Relaxed structures: NiO2

In NiO2, one O atom in 18 was replaced by P or Se. All runs used one cell of 27 atoms, in which the atoms and the lattice relaxed.

P substituting for O in NiO2 (P-3m1), 1 in 18, spin-polarized, relaxed in r2SCAN+D3(BJ) (doubtful):
{"group": "R3m", "cell": {"a": 8.426, "c": 12.769}, "sites": [["Ni", "9b", 0.1071, 0.5536, 0.2137], ["Ni", "9b", 0.1085, 0.2171, 0.2338], ["Ni", "9b", 0.1109, 0.5555, 0.5579], ["O", "3a", 0, 0, 0.6138], ["O", "3a", 0, 0, 0.9624], ["O", "9b", 0.1909, 0.0955, 0.4437], ["O", "9b", 0.2128, 0.1064, 0.1612], ["O", "9b", 0.2168, 0.1084, 0.8162], ["O", "18c", 0.0034, 0.3277, 0.6273], ["P", "3a", 0, 0, 0.381]]}

P substituting for O in NiO2 (P-3m1), 1 in 18, spin-polarized, relaxed in rVV10:
{"group": "R3m", "cell": {"a": 8.622, "c": 12.877}, "sites": [["Ni", "9b", 0.1072, 0.5536, 0.8814], ["Ni", "9b", 0.1089, 0.2179, 0.8995], ["Ni", "9b", 0.1108, 0.5554, 0.2245], ["O", "3a", 0, 0, 0.2819], ["O", "3a", 0, 0, 0.6295], ["O", "9b", 0.19, 0.095, 0.1098], ["O", "9b", 0.2121, 0.1061, 0.8273], ["O", "9b", 0.2174, 0.1087, 0.4828], ["O", "18c", 0.0021, 0.3268, 0.2941], ["P", "3a", 0, 0, 0.0477]]}

P substituting for O in NiO2 (P-3m1), 1 in 18, spin-polarized, relaxed in r2SCAN+rVV10:
{"group": "R3m", "cell": {"a": 8.423, "c": 12.69}, "sites": [["Ni", "9b", 0.1072, 0.5536, 0.8807], ["Ni", "9b", 0.1085, 0.217, 0.9002], ["Ni", "9b", 0.1109, 0.5554, 0.2244], ["O", "3a", 0, 0, 0.2816], ["O", "3a", 0, 0, 0.6295], ["O", "9b", 0.191, 0.0955, 0.1107], ["O", "9b", 0.213, 0.1065, 0.8268], ["O", "9b", 0.2169, 0.1085, 0.4822], ["O", "18c", 0.0033, 0.3279, 0.2945], ["P", "3a", 0, 0, 0.047]]}

Se substituting for O in NiO2 (P-3m1), 1 in 18, relaxed in r2SCAN+D3(BJ) (doubtful):
{"group": "R3m", "cell": {"a": 8.398, "c": 14.101}, "sites": [["Ni", "9b", 0.104, 0.552, 0.5571], ["Ni", "9b", 0.1108, 0.2216, 0.554], ["Ni", "9b", 0.1108, 0.2216, 0.218], ["O", "3a", 0, 0, 0.2839], ["O", "3a", 0, 0, 0.6189], ["O", "9b", 0.216, 0.108, 0.1489], ["O", "9b", 0.2171, 0.1085, 0.8271], ["O", "9b", 0.2216, 0.1108, 0.4867], ["O", "18c", 0.001, 0.3399, 0.9535], ["Se", "3a", 0, 0, 0.0007]]}

Se substituting for O in NiO2 (P-3m1), 1 in 18, relaxed in rVV10:
{"group": "R3m", "cell": {"a": 8.615, "c": 13.623}, "sites": [["Ni", "9b", 0.1043, 0.5521, 0.8901], ["Ni", "9b", 0.1109, 0.2217, 0.8871], ["Ni", "9b", 0.1109, 0.2219, 0.5518], ["O", "3a", 0, 0, 0.6211], ["O", "3a", 0, 0, 0.9548], ["O", "9b", 0.213, 0.1065, 0.4781], ["O", "9b", 0.2162, 0.1081, 0.1579], ["O", "9b", 0.2221, 0.111, 0.8169], ["O", "18c", 0.0013, 0.3396, 0.2897], ["Se", "3a", 0, 0, 0.34]]}

Se substituting for O in NiO2 (P-3m1), 1 in 18, relaxed in r2SCAN+rVV10:
{"group": "R3m", "cell": {"a": 8.397, "c": 13.933}, "sites": [["Ni", "9b", 0.104, 0.552, 0.8902], ["Ni", "9b", 0.1108, 0.2217, 0.8873], ["Ni", "9b", 0.1109, 0.2217, 0.5514], ["O", "3a", 0, 0, 0.6183], ["O", "3a", 0, 0, 0.9532], ["O", "9b", 0.2157, 0.1079, 0.4813], ["O", "9b", 0.2172, 0.1086, 0.1594], ["O", "9b", 0.2217, 0.1108, 0.8191], ["O", "18c", 0.0009, 0.3397, 0.2879], ["Se", "3a", 0, 0, 0.335]]}
